Relaxed crystal structures

NaMoO2 (R-3m), relaxed in r2SCAN:
{"group": "R-3m", "cell": {"a": 2.887, "c": 17.452}, "sites": [["Na", "3a", 0, 0, 0], ["Mo", "3b", 0, 0, 0.5], ["O", "6c", 0, 0, 0.243]]}

TlFeO2 (P-62c), relaxed in r2SCAN:
{"group": "P-62c", "cell": {"a": 9.766, "c": 5.883}, "sites": [["Tl", "6h", 0.2559, 0.4068, 0.25], ["Fe", "6h", 0.4814, 0.1213, 0.25], ["O", "6h", 0.4742, 0.3082, 0.25], ["O", "6g", 0.375, 0, 0]]}

RbFeO2 (P-62c), relaxed in r2SCAN:
{"group": "P-62c", "cell": {"a": 10.008, "c": 5.902}, "sites": [["Rb", "6h", 0.2483, 0.3984, 0.25], ["Fe", "6h", 0.4989, 0.1223, 0.25], ["O", "6h", 0.4696, 0.2919, 0.25], ["O", "6g", 0.4069, 0, 0]]}

TlFeO2 (P21), relaxed in r2SCAN:
{"group": "P2_1", "cell": {"a": 9.894, "b": 5.277, "c": 9.917, "beta": 119.77}, "sites": [["Tl", "2a", 0.158, 0, 0.329], ["Tl", "2a", 0.3288, 0.4696, 0.159], ["Tl", "2a", 0.3299, 0.4721, 0.6691], ["Fe", "2a", 0.0611, 0.0268, 0.6187], ["Fe", "2a", 0.0608, 0.0291, 0.9414], ["Fe", "2a", 0.3819, 0.9, 0.9406], ["O", "2a", 0.0326, 0.4406, 0.2667], ["O", "2a", 0.0346, 0.3763, 0.9573], ["O", "2a", 0.0364, 0.3744, 0.5773], ["O", "2a", 0.2735, 0.9721, 0.0424], ["O", "2a", 0.2772, 0.9648, 0.7253], ["O", "2a", 0.421, 0.5511, 0.9612]]}

TlFeO2 (P63mc), relaxed in r2SCAN:
{"group": "P6_3mc", "cell": {"a": 9.904, "c": 5.298}, "sites": [["Tl", "6c", 0.1712, 0.8288, 0.472], ["Fe", "6c", 0.441, 0.559, -0.0072], ["O", "6c", 0.461, 0.539, 0.3391], ["O", "6c", 0.23, 0.77, 0.9113]]}

KFeO2 (P31c), relaxed in r2SCAN:
{"group": "P31c", "cell": {"a": 9.876, "c": 5.752}, "sites": [["K", "6c", 0.4028, 0.2612, 0.72], ["Fe", "6c", 0.498, 0.1222, 0.2267], ["O", "6c", 0.4293, 0.0376, 0.5174], ["O", "6c", 0.466, 0.2915, 0.1911]]}

NaFeO2 (R32), relaxed in r2SCAN:
{"group": "R32", "cell": {"a": 8.534, "c": 9.232}, "sites": [["Na", "9e", 0.7564, 0, 0.5], ["Fe", "9d", 0.2289, 0, 0], ["O", "9d", 0.7937, 0, 0], ["O", "9e", 0.2978, 0, 0.5]]}

TlCoO2 (Cmc21), relaxed in r2SCAN:
{"group": "Cmc2_1", "cell": {"a": 9.771, "b": 17.05, "c": 5.239}, "sites": [["Tl", "4a", 0, 0.169, 0], ["Tl", "8b", 0.2451, 0.4125, 0.0113], ["Co", "4a", 0, 0.4406, 0.4974], ["Co", "8b", 0.1596, 0.2802, 0.4734], ["O", "4a", 0, 0.2245, 0.5417], ["O", "4a", 0, 0.4628, 0.1515], ["O", "8b", 0.1498, 0.3816, 0.5781], ["O", "8b", 0.1897, 0.2662, 0.1308]]}

ZnMnO2 (P3m1), relaxed in r2SCAN:
{"group": "P3m1", "cell": {"a": 3.257, "c": 5.384}, "sites": [["Zn", "1b", "1/3", "2/3", 0], ["O", "1b", "1/3", "2/3", 0.3656], ["Mn", "1c", "2/3", "1/3", 0.5017], ["O", "1c", "2/3", "1/3", 0.8835]]}

MgVO2 (P2/c), relaxed in r2SCAN:
{"group": "P2/c", "cell": {"a": 10.151, "b": 2.95, "c": 5.177, "beta": 100.34}, "sites": [["Mg", "4g", 0.1217, 0.2486, 0.1268], ["V", "4g", 0.3719, 0.2163, 0.8783], ["O", "2e", 0, 0.7518, 0.25], ["O", "2f", 0.5, 0.2824, 0.25], ["O", "4g", 0.2405, 0.2643, 0.5021]]}
